Relaxed structures from a DFT study of a regular Hf-O bond near the interface of amorphous HfO2 on amorphous InGaZn4O7

They can include metastable forms and reference structures, such as a clean host or a free molecule. Learned potentials proposed many of the starting structures, and made any amorphous part.

A reaction's end (Ga11H2Hf40In11O157Zn44), relaxed in r2SCAN:
265
Lattice="11 0 0 0 11 0 0 0 26.5684" pbc="T T T"
O 4.386 8.604 0.128
O 10.95 7.122 0.552
O 2.949 6.466 0.651
In 1.485 2.523 0.835
O 6.761 8.959 0.919
O 9.712 9.5 0.867
Zn 0.148 10.791 1.049
Zn 7.338 7.104 1.106
O 6.172 5.548 1.327
Zn 5.905 1.776 1.436
Zn 2.854 8.356 1.443
O 1.857 9.957 1.446
O 1.295 4.48 1.467
O 5.167 10.964 1.535
In 7.976 10.499 1.589
O 10.863 1.577 2.009
Zn 4.418 6.008 1.968
Zn 3.318 0.044 2.14
Zn 10.161 7.924 2.176
O 7.802 1.43 2.307
O 2.63 1.849 2.457
Zn 5.525 9.124 2.509
O 5.405 3.222 2.592
O 8.896 4.116 2.659
Zn 6.92 4.354 2.697
Ga 9.3 2.353 2.761
O 8.42 7.247 2.775
O 4.221 7.788 2.873
Zn 1.468 5.16 3.219
O 3.451 5.394 3.596
O 0.105 6.487 3.649
O 7.035 9.942 3.581
Zn 0.985 1.819 3.701
In 3.735 3.192 3.738
O 10.254 9.153 3.904
O 3.966 10.564 4.002
In 9.039 5.694 4.106
Zn 5.763 0.199 4.394
O 1.714 3.5 4.427
Zn 8.195 8.675 4.448
O 9.949 1.857 4.498
O 7.091 4.857 4.625
Ga 3.599 7.015 4.604
O 2.178 8.335 4.556
Zn 10.132 10.923 4.701
Ga 0.397 7.933 4.766
O 5.022 2.03 5.033
O 1.256 0.276 5.068
Ga 2.722 10.008 5.164
Zn 6.368 3.33 5.466
O 8.267 7.179 5.656
O 5.033 7.349 5.711
O 10.034 4.925 5.845
Zn 1.03 4.654 5.899
Zn 9.543 3.033 6.091
Zn 6.514 6.117 6.089
O 8.873 10.371 6.077
O 2.361 6.066 6.203
O 5.971 10.801 6.397
Ga 1.177 1.31 6.631
O 0.088 7.919 6.575
O 7.752 2.384 6.723
Zn 4.663 1.292 6.774
Zn 5.302 8.926 6.817
Ga 7.658 0.468 6.911
O 0.443 2.951 6.903
O 5.332 4.45 6.864
O 3.249 9.452 6.886
In 9.45 6.535 7.297
Zn 10.15 9.533 7.339
O 2.845 1.089 7.383
Zn 3.704 5.292 7.42
Zn 2.006 7.651 7.529
O 0.124 0.223 7.691
O 7.603 5.508 7.952
In 6.548 3.639 8.428
O 6.271 8.312 8.407
O 5.207 1.986 8.53
Ga 2.659 10.425 8.482
O 7.695 0.223 8.722
Zn 0.632 3.842 8.694
O 10.691 5.543 8.683
O 3.509 6.856 8.726
O 9.362 8.342 8.724
O 2.584 4.127 8.869
O 1.492 9.027 8.904
Zn 3.299 2.347 9.216
Ga 0.237 0.865 9.428
Zn 5.754 0.461 9.567
In 6.722 6.461 9.594
O 4.184 10.222 9.621
Zn 4.558 8.287 9.654
O 2.045 0.775 9.811
O 10.663 2.541 9.767
In 7.698 9.306 9.833
O 5.346 4.89 10.041
In 10.887 8.862 10.259
O 10.101 10.805 10.346
Zn 8.253 1.322 10.354
O 7.338 3.095 10.403
In 3.293 5.527 10.379
Ga 10.247 5.875 10.405
O 8.418 6.064 10.858
O 6.222 8.017 10.924
O 3.993 2.161 11.092
O 0.514 7.049 11.085
O 6.903 10.956 11.071
Zn 5.552 3.348 11.39
In 3.346 0.053 11.542
O 3.739 7.312 11.542
O 8.983 8.804 11.514
Zn 8.446 4.214 11.611
O 10.453 4.516 11.641
Zn 10.763 2.599 11.726
Zn 2.078 8.111 12.049
O 1.56 9.943 11.952
O 2.441 4.734 12.126
O 9.086 1.542 12.153
Zn 9.472 10.572 12.248
Zn 2.671 2.712 12.458
Zn 8.301 7.31 12.558
Ga 5.178 7.984 12.563
O 4.712 9.785 12.601
Zn 0.667 5.61 12.85
Zn 6.399 10.74 12.922
O 0.936 1.909 13.062
O 5.175 4.012 13.22
O 6.493 6.954 13.412
O 3.632 0.951 13.522
O 8.245 3.947 13.543
O 6.426 1.596 13.647
Ga 8.188 2.095 13.725
O 1.489 7.29 13.672
Zn 1.048 10.845 13.678
Zn 3.505 5.007 13.789
O 9.492 6.543 13.906
O 10.179 9.893 13.926
Zn 6.571 5.016 14.006
Zn 10.698 7.975 14.328
O 7.14 9.505 14.267
O 2.934 3.207 14.433
O 0.236 4.645 14.468
H 9.027 1.096 14.595
O 4.496 8.177 14.644
Zn 4.08 10.276 14.595
Hf 4.774 2.268 14.694
Hf 0.984 2.916 15.014
O 2.175 9.814 14.981
Hf 9.332 4.923 15.329
Hf 2.565 7.727 15.365
Hf 8.708 10.104 15.427
O 3.086 5.788 15.503
Hf 6.51 7.755 15.492
O 0.734 0.839 15.568
O 7.322 5.844 15.605
H 10.79 0.891 15.761
O 10.113 2.883 15.881
O 4.863 0.705 16.013
O 5.013 3.787 16.109
O 0.641 7.796 16.138
O 7.846 3.614 16.199
O 8.447 8.232 16.158
O 7.748 0.554 16.487
O 10.289 9.881 16.639
O 1.81 3.352 16.832
Hf 1.337 10.188 16.946
O 5.401 6.611 16.98
O 5.942 9.143 16.95
O 9.745 5.835 17.085
Hf 3.366 4.666 17.198
O 2.928 8.767 17.166
Hf 8.776 2.222 17.393
Hf 6.597 4.774 17.4
Hf 10.151 7.845 17.498
Hf 5.946 0.104 17.622
O 2.013 0.7 17.985
O 10.277 0.952 18.23
Hf 4.517 7.982 18.152
O 2.998 6.294 18.39
Hf 0.943 2.297 18.489
O 10.201 3.455 18.468
O 4.908 4.355 18.544
O 7.396 3.129 18.562
O 0.504 9.207 18.636
O 7.681 5.998 18.798
O 8.823 8.719 18.912
O 4.796 9.949 18.909
O 7.574 0.487 18.955
O 5.131 1.56 19.176
O 2.343 3.844 19.195
O 0.14 6.658 19.177
Hf 9.511 5.156 19.304
Hf 9.363 10.665 19.559
O 5.596 7.483 19.829
Hf 4.215 3.271 20.098
Hf 1.815 5.694 20.099
Hf 7.664 7.717 20.249
Hf 4.415 0.032 20.52
O 0.754 2.007 20.488
Hf 7.256 2.104 20.454
Hf 1.141 8.893 20.462
O 2.439 10.401 20.558
O 8.619 3.812 20.724
O 2.691 7.575 20.715
O 9.075 1.263 20.801
O 10.974 4.714 20.819
O 8.989 6.499 21.001
O 10.877 10.404 21.032
O 3.414 1.705 21.221
O 5.875 3.493 21.155
O 3.522 4.987 21.23
O 8.347 9.599 21.269
O 6.206 0.531 21.395
Hf 10.177 2.82 21.547
Hf 4.696 7.405 21.686
Hf 1.65 0.786 21.89
O 4.722 9.483 21.856
O 6.723 8.017 22.14
O 10.981 8.003 22.055
O 1.393 5.924 22.371
Hf 10.182 5.919 22.541
O 5.75 5.926 22.645
O 7.659 2.439 22.731
Hf 6.603 10.053 22.7
Hf 9.897 9.88 22.837
O 10.855 1.17 22.938
O 1.66 3.163 22.876
Hf 6.534 4.1 23.028
O 1.642 9.738 22.98
Hf 2.877 4.606 23.148
O 10.278 3.939 23.256
O 3.592 7.355 23.387
O 8.261 5.481 23.492
Hf 1.558 7.71 23.456
O 8.29 10.867 23.586
O 4.6 3.505 23.661
O 8.873 8.241 23.748
O 2.41 0.98 23.813
Hf 7.109 7.105 24.087
O 5.704 0.592 24.241
Hf 0.489 2.462 24.514
O 10.963 6.726 24.491
O 6.071 8.906 24.497
Hf 7.729 1.501 24.659
O 10.783 9.695 24.732
O 2.455 5.68 24.842
Hf 4.075 1.883 24.872
O 7.186 3.581 25.027
Zn 9.118 4.141 24.958
Hf 1.848 10.426 25.02
O 9.527 2.077 25.124
O 5.612 6.113 25.254
O 2.131 8.409 25.291
O 2.373 2.946 25.54
Hf 3.914 7.146 25.469
Hf 9.857 8.115 25.643
O 3.657 0.035 25.809
O 10.961 4.111 25.767
O 8.185 7.045 25.908
O 0.82 0.889 26.05
Hf 5.55 10.175 26.071
O 7.257 0.383 26.331
Zn 5.901 4.403 26.293
O 5.087 2.611 26.408
Hf 1.091 5.652 26.402

A reaction's end (Ga11H2Hf40In11O157Zn44), relaxed in r2SCAN:
265
Lattice="11 0 0 0 11 0 0 0 26.5684" pbc="T T T"
O 4.381 8.579 0.102
O 2.939 6.439 0.639
O 10.936 7.1 0.558
In 1.484 2.507 0.843
O 6.751 8.946 0.919
O 9.7 9.481 0.888
Zn 7.331 7.095 1.12
Zn 0.127 10.781 1.057
O 6.163 5.539 1.33
Zn 5.893 1.769 1.443
Zn 2.85 8.344 1.421
O 1.856 9.952 1.401
O 1.268 4.465 1.463
O 5.166 10.952 1.528
In 7.965 10.49 1.592
O 10.859 1.565 2.02
Zn 4.41 6.006 1.966
Zn 3.313 0.033 2.128
Zn 10.158 7.914 2.186
O 7.799 1.426 2.308
O 2.628 1.839 2.463
Zn 5.518 9.12 2.517
O 5.411 3.216 2.603
O 8.898 4.115 2.669
Zn 6.925 4.353 2.699
Ga 9.296 2.35 2.767
O 8.415 7.244 2.784
O 4.203 7.789 2.862
Zn 1.462 5.163 3.208
O 3.444 5.397 3.593
O 7.029 9.938 3.581
Zn 0.981 1.824 3.709
In 3.732 3.195 3.737
O 0.109 6.501 3.651
O 10.252 9.166 3.912
O 3.967 10.571 3.993
In 9.042 5.699 4.116
Zn 5.764 0.207 4.393
O 1.711 3.508 4.424
O 9.951 1.868 4.508
Zn 8.198 8.688 4.461
O 7.094 4.869 4.623
Ga 3.589 7.02 4.609
O 2.178 8.354 4.56
Zn 10.131 10.934 4.714
Ga 0.398 7.948 4.771
O 5.02 2.04 5.035
O 1.26 0.289 5.083
Ga 2.729 10.024 5.166
Zn 6.362 3.343 5.457
O 8.276 7.192 5.666
O 5.037 7.372 5.696
Zn 1.043 4.678 5.896
O 10.044 4.947 5.855
Zn 9.555 3.053 6.098
Zn 6.519 6.14 6.076
O 8.874 10.383 6.09
O 2.375 6.091 6.195
O 5.982 10.813 6.389
Ga 1.181 1.337 6.637
O 0.096 7.944 6.583
O 7.759 2.403 6.722
Zn 4.677 1.293 6.776
Zn 5.305 8.941 6.815
Ga 7.661 0.482 6.928
O 0.461 2.986 6.911
O 5.342 4.487 6.854
O 3.265 9.483 6.888
In 9.466 6.566 7.314
O 2.852 1.121 7.389
Zn 3.717 5.331 7.424
Zn 10.171 9.569 7.357
Zn 2.005 7.689 7.537
O 0.091 0.293 7.701
O 7.623 5.53 7.948
In 6.579 3.662 8.395
O 6.272 8.343 8.41
O 5.233 2.018 8.508
Ga 2.676 10.464 8.487
O 7.683 0.252 8.741
Zn 0.646 3.879 8.697
O 10.717 5.581 8.697
O 3.507 6.902 8.721
O 9.373 8.396 8.741
O 2.601 4.165 8.88
O 1.472 9.099 8.877
Zn 3.319 2.38 9.19
Ga 0.242 0.928 9.438
Zn 5.753 0.536 9.63
In 6.747 6.509 9.573
O 4.194 10.26 9.631
Zn 4.571 8.325 9.669
O 2.048 0.816 9.815
O 10.655 2.603 9.789
In 7.703 9.353 9.849
O 5.367 4.943 10.03
In 10.903 8.947 10.281
Zn 8.304 1.348 10.375
O 7.379 3.123 10.368
In 3.299 5.582 10.381
Ga 10.329 5.941 10.431
O 10.086 10.893 10.372
O 8.482 6.162 10.814
O 6.253 8.049 10.932
O 4.075 2.157 11.029
O 0.577 7.133 11.046
O 6.929 0.024 11.114
Zn 5.583 3.401 11.335
In 3.331 0.062 11.547
Zn 8.46 4.318 11.492
O 3.753 7.366 11.533
O 9.007 8.862 11.531
O 10.492 4.581 11.694
Zn 10.796 2.644 11.75
O 1.544 9.966 11.977
O 2.469 4.762 12.134
Zn 2.074 8.127 12.077
O 9.106 1.588 12.23
Zn 9.454 10.615 12.283
Zn 2.794 2.752 12.393
Zn 8.298 7.363 12.548
Ga 5.184 8.026 12.578
O 4.753 9.822 12.595
O 1.095 1.904 12.926
Zn 0.689 5.567 12.985
Zn 6.448 10.786 12.973
O 5.176 3.961 13.186
O 8.141 4.223 13.403
O 6.509 7.004 13.413
O 3.801 0.987 13.463
Ga 8.272 2.412 13.674
O 1.467 7.276 13.677
Zn 1.021 10.921 13.746
Zn 3.521 4.997 13.797
O 6.657 1.603 13.877
O 9.502 6.635 13.922
Zn 6.472 5.104 13.966
O 10.147 10.001 13.982
Zn 10.717 8.074 14.333
O 7.17 9.522 14.292
O 2.975 3.184 14.419
O 9.885 2.616 14.648
O 4.497 8.173 14.619
Zn 4.071 10.273 14.574
Hf 4.845 2.24 14.701
O 0.294 4.672 14.681
Hf 1.076 2.79 14.943
O 2.18 9.784 14.927
H 9.766 1.778 15.279
Hf 9.343 5.033 15.258
Hf 2.566 7.727 15.378
O 3.125 5.784 15.493
Hf 6.512 7.766 15.521
Hf 8.697 10.162 15.514
O 0.917 0.918 15.61
O 7.294 5.813 15.602
O 4.724 0.69 16.038
H 9.55 0.946 15.957
O 5.07 3.77 16.08
O 0.64 7.82 16.121
O 8.099 3.573 16.246
O 8.413 8.266 16.213
O 7.465 0.489 16.472
O 10.276 9.843 16.713
O 1.787 3.319 16.809
Hf 1.301 10.266 16.868
O 9.741 5.88 17.036
O 5.409 6.582 17
O 5.843 9.115 16.957
Hf 3.351 4.626 17.17
O 2.917 8.766 17.151
Hf 6.611 4.71 17.369
Hf 8.621 1.975 17.49
Hf 10.175 7.858 17.515
Hf 5.801 0.072 17.633
O 1.978 0.662 18.08
O 10.178 3.409 18.136
Hf 4.473 7.931 18.162
O 10.21 0.929 18.354
O 2.964 6.243 18.355
Hf 0.916 2.261 18.474
O 7.249 3.023 18.523
O 4.882 4.306 18.514
O 0.505 9.195 18.663
O 7.692 5.889 18.769
O 7.582 0.482 18.919
O 8.8 8.656 18.94
O 4.752 9.873 18.979
O 0.138 6.602 19.142
O 5.082 1.493 19.194
O 2.32 3.795 19.182
Hf 9.553 5.072 19.184
Hf 9.347 10.582 19.63
O 5.592 7.404 19.827
Hf 4.191 3.237 20.082
Hf 1.797 5.647 20.077
Hf 7.652 7.619 20.24
O 0.697 1.984 20.495
Hf 7.225 2.056 20.461
O 8.659 3.679 20.54
Hf 1.146 8.872 20.468
O 2.432 10.374 20.628
Hf 4.395 10.993 20.567
O 10.964 4.635 20.746
O 2.693 7.535 20.681
O 9.012 1.158 20.885
O 8.982 6.392 20.958
O 10.872 10.373 21.061
O 3.393 1.69 21.234
O 5.858 3.459 21.15
O 3.492 4.932 21.222
O 8.335 9.531 21.291
O 6.203 0.488 21.415
Hf 10.121 2.75 21.558
Hf 4.682 7.371 21.68
Hf 1.626 0.786 21.905
O 4.734 9.435 21.882
O 10.959 7.962 22.048
O 6.725 7.942 22.133
O 1.362 5.882 22.344
Hf 10.174 5.881 22.5
O 7.689 2.474 22.709
O 5.703 5.885 22.654
Hf 6.639 9.979 22.684
O 1.63 3.107 22.88
Hf 9.915 9.866 22.876
O 10.833 1.126 22.971
Hf 6.477 4.072 23.039
O 1.57 9.703 23.019
Hf 2.841 4.559 23.136
O 10.255 3.92 23.226
O 3.565 7.339 23.379
O 8.238 5.462 23.472
Hf 1.531 7.667 23.463
O 8.285 10.863 23.575
O 4.56 3.468 23.66
O 2.406 0.933 23.825
O 8.845 8.245 23.773
Hf 7.099 7.072 24.103
O 5.691 0.598 24.262
Hf 0.459 2.439 24.533
O 10.933 6.705 24.486
O 6.083 8.892 24.487
Hf 7.708 1.48 24.651
O 2.421 5.66 24.817
O 10.749 9.691 24.784
Hf 4.055 1.851 24.886
Zn 9.088 4.133 24.931
O 7.148 3.557 25.021
Hf 1.828 10.395 25.047
O 9.498 2.076 25.131
O 5.594 6.087 25.255
O 2.101 8.372 25.299
O 2.345 2.934 25.539
Hf 3.894 7.116 25.458
O 10.932 4.106 25.748
Hf 9.836 8.09 25.657
O 3.645 0.01 25.824
O 8.171 7.003 25.918
O 0.8 0.881 26.058
Hf 5.547 10.158 26.065
O 7.26 0.365 26.327
Zn 5.881 4.383 26.307
O 5.05 2.604 26.428
Hf 1.069 5.632 26.393

A reaction's end (Ga11H2Hf40In11O157Zn44), relaxed in r2SCAN:
265
Lattice="11 0 0 0 11 0 0 0 26.5684" pbc="T T T"
O 4.375 8.617 0.15
O 10.941 7.109 0.551
O 2.942 6.475 0.67
In 1.458 2.501 0.851
O 6.771 8.963 0.908
O 9.711 9.488 0.87
Zn 7.339 7.103 1.114
Zn 0.153 10.771 1.057
O 6.175 5.543 1.319
Zn 5.906 1.787 1.421
O 1.279 4.465 1.479
Zn 2.852 8.359 1.466
O 1.853 9.954 1.514
O 5.167 10.974 1.526
In 7.988 10.504 1.583
O 10.855 1.559 2.03
Zn 4.426 6.013 1.966
Zn 3.324 0.052 2.156
Zn 10.167 7.922 2.175
O 7.799 1.431 2.325
O 2.627 1.853 2.475
Zn 5.538 9.133 2.5
O 5.411 3.232 2.581
O 8.908 4.117 2.678
Zn 6.933 4.362 2.693
Ga 9.3 2.351 2.781
O 8.427 7.249 2.782
O 4.244 7.793 2.88
Zn 1.478 5.17 3.218
O 3.458 5.411 3.609
O 0.122 6.503 3.649
O 7.052 9.944 3.573
Zn 0.99 1.835 3.714
In 3.743 3.206 3.732
O 10.266 9.169 3.904
O 4.001 10.576 4.007
In 9.056 5.706 4.119
Zn 5.802 0.238 4.363
O 1.728 3.518 4.441
Zn 8.216 8.684 4.449
O 9.967 1.873 4.519
O 7.103 4.88 4.619
Ga 3.63 7.038 4.603
O 2.2 8.347 4.57
Zn 10.152 10.934 4.716
Ga 0.412 7.953 4.76
O 5.04 2.055 5.025
O 1.281 0.291 5.082
Ga 2.749 10.025 5.162
Zn 6.377 3.358 5.46
O 8.291 7.195 5.67
O 5.06 7.374 5.714
Zn 1.063 4.689 5.912
O 10.064 4.959 5.862
Zn 9.576 3.067 6.102
Zn 6.545 6.142 6.091
O 8.906 10.384 6.098
O 2.396 6.094 6.258
O 6.024 10.838 6.368
Ga 1.199 1.35 6.628
O 0.107 7.933 6.568
O 7.781 2.42 6.721
Zn 5.381 8.981 6.735
Zn 4.692 1.292 6.757
Ga 7.702 0.501 6.923
O 0.478 2.994 6.918
O 5.366 4.501 6.864
O 3.306 9.486 6.878
In 9.485 6.571 7.325
O 2.869 1.128 7.384
Zn 10.215 9.562 7.362
Zn 3.733 5.307 7.461
Zn 2.014 7.677 7.532
O 0.112 0.3 7.688
O 7.646 5.527 7.962
O 6.366 8.345 8.342
In 6.602 3.651 8.399
O 5.253 2.014 8.488
Ga 2.68 10.462 8.459
O 7.719 0.274 8.735
Zn 0.663 3.883 8.705
O 10.695 5.558 8.738
O 9.421 8.384 8.743
O 3.517 6.915 8.826
O 1.469 9.094 8.829
O 2.626 4.148 8.867
Zn 3.343 2.361 9.188
Ga 0.246 0.922 9.425
Zn 4.66 8.373 9.45
Zn 5.747 0.55 9.635
In 6.763 6.457 9.601
O 4.202 10.26 9.59
O 2.053 0.795 9.812
O 10.673 2.597 9.786
In 7.731 9.347 9.78
O 5.362 4.897 10
In 10.964 8.934 10.313
Zn 8.288 1.356 10.388
O 7.396 3.129 10.389
In 3.309 5.525 10.416
O 10.112 10.872 10.366
Ga 10.304 5.897 10.477
O 8.451 6.107 10.886
O 6.08 7.988 10.854
O 4.122 2.09 11.02
O 0.565 7.096 11.069
O 6.925 10.972 11.079
Zn 5.61 3.37 11.344
In 3.295 0.014 11.532
O 8.948 8.853 11.49
Zn 8.447 4.257 11.642
Zn 10.826 2.603 11.733
O 10.452 4.539 11.754
O 1.566 9.806 11.902
O 2.312 4.63 12.05
O 3.73 6.891 12.082
Zn 2.109 7.99 12.138
Zn 9.405 10.622 12.226
O 9.081 1.601 12.251
Zn 2.802 2.72 12.34
Zn 8.283 7.384 12.547
O 4.677 9.724 12.534
Ga 5.18 7.952 12.56
O 1.148 1.81 12.867
Zn 6.337 10.742 12.904
O 5.183 4.042 13.128
Zn 0.618 5.514 13.053
O 6.527 7.019 13.437
O 3.726 0.918 13.482
O 8.213 4.084 13.573
Zn 3.551 5.193 13.556
O 6.465 1.594 13.685
O 1.397 7.212 13.743
Zn 1.028 10.937 13.688
Ga 8.167 2.241 13.775
H 10.439 2.834 13.93
O 9.524 6.698 13.892
O 10.186 10.009 13.873
Zn 6.51 5.071 14.01
H 10.258 2.211 14.34
O 3.023 3.255 14.335
Zn 10.735 8.162 14.302
O 7.107 9.569 14.273
Zn 4.065 10.274 14.616
Hf 4.805 2.232 14.675
O 4.487 8.261 14.727
O 0.141 4.555 14.781
O 2.133 9.808 14.914
Hf 1.234 2.839 15.002
O 9.051 1.404 15.161
Hf 9.324 5.307 15.378
O 3.128 5.812 15.379
Hf 2.542 7.758 15.414
Hf 8.676 10.287 15.373
Hf 6.467 7.829 15.547
O 0.894 1.009 15.608
O 7.268 5.894 15.638
O 4.76 0.718 16.043
O 5.157 3.794 15.997
O 0.609 7.916 16.137
O 8.419 8.331 16.148
O 8.267 3.767 16.239
O 7.507 0.364 16.64
O 10.237 10.005 16.583
O 1.93 3.371 16.824
Hf 1.27 10.347 16.853
O 5.309 6.534 17.01
O 5.824 9.078 17.031
Hf 3.457 4.729 17.081
Hf 8.7 2.038 17.215
O 9.793 6.051 17.177
O 2.86 8.801 17.193
Hf 6.617 4.693 17.374
Hf 10.089 8.061 17.47
Hf 5.804 0.059 17.703
O 1.933 0.741 18.067
O 10.257 3.521 18.058
Hf 4.423 7.93 18.203
O 10.117 1.03 18.298
O 7.22 2.825 18.309
O 2.954 6.242 18.323
Hf 0.901 2.345 18.525
O 4.884 4.252 18.489
O 0.318 9.42 18.629
O 7.652 5.793 18.749
O 8.738 8.666 18.933
O 4.688 9.87 18.999
O 7.436 0.26 19.079
O 5.06 1.487 19.231
Hf 9.539 5.106 19.194
O 2.276 3.799 19.288
O 0.285 6.875 19.344
Hf 9.326 10.61 19.583
O 5.61 7.416 19.832
Hf 4.16 3.232 20.088
Hf 1.818 5.676 20.109
Hf 7.176 1.971 20.338
Hf 7.633 7.691 20.305
O 8.627 3.618 20.359
Hf 1.04 8.769 20.363
O 0.593 1.99 20.514
O 2.734 7.582 20.622
O 2.362 10.321 20.563
Hf 4.323 10.969 20.586
O 10.916 4.679 20.743
O 8.956 1.113 20.87
O 8.953 6.399 20.937
O 5.872 3.415 21.113
O 10.846 10.334 21.056
O 3.304 1.674 21.198
O 3.574 5.03 21.198
O 8.316 9.509 21.303
O 6.123 0.526 21.471
Hf 9.982 2.739 21.576
Hf 4.664 7.359 21.672
Hf 1.553 0.717 21.843
O 4.681 9.431 21.906
O 10.93 7.984 22.066
O 6.68 7.971 22.169
O 1.386 5.939 22.315
Hf 10.195 5.899 22.476
O 7.84 2.535 22.668
O 5.721 5.873 22.664
Hf 6.564 10.027 22.732
Hf 9.856 9.86 22.852
O 10.817 1.156 22.951
O 1.721 3.266 22.964
Hf 6.519 4.059 22.978
O 1.619 9.726 23.009
Hf 2.948 4.688 23.149
O 10.282 3.941 23.206
O 8.256 5.481 23.442
O 3.546 7.27 23.369
Hf 1.519 7.715 23.46
O 4.605 3.473 23.637
O 8.257 10.88 23.572
O 2.339 0.998 23.79
O 8.811 8.257 23.788
Hf 7.084 7.065 24.105
O 5.704 0.585 24.252
Hf 0.525 2.473 24.489
O 10.944 6.717 24.476
O 6.03 8.88 24.517
Hf 7.741 1.503 24.663
O 10.76 9.666 24.737
Hf 4.042 1.88 24.861
Zn 9.119 4.141 24.903
O 2.448 5.667 24.874
O 7.162 3.572 24.977
Hf 1.819 10.43 25.004
O 9.527 2.094 25.11
O 5.575 6.111 25.27
O 2.13 8.411 25.285
Hf 3.89 7.164 25.483
O 2.377 2.909 25.595
Hf 9.834 8.088 25.644
O 10.964 4.106 25.743
O 3.639 0.023 25.777
O 8.176 6.983 25.914
O 0.796 0.874 26.057
Hf 5.542 10.182 26.072
O 7.27 0.395 26.33
Zn 5.89 4.396 26.273
O 5.089 2.601 26.386
Hf 1.08 5.633 26.413
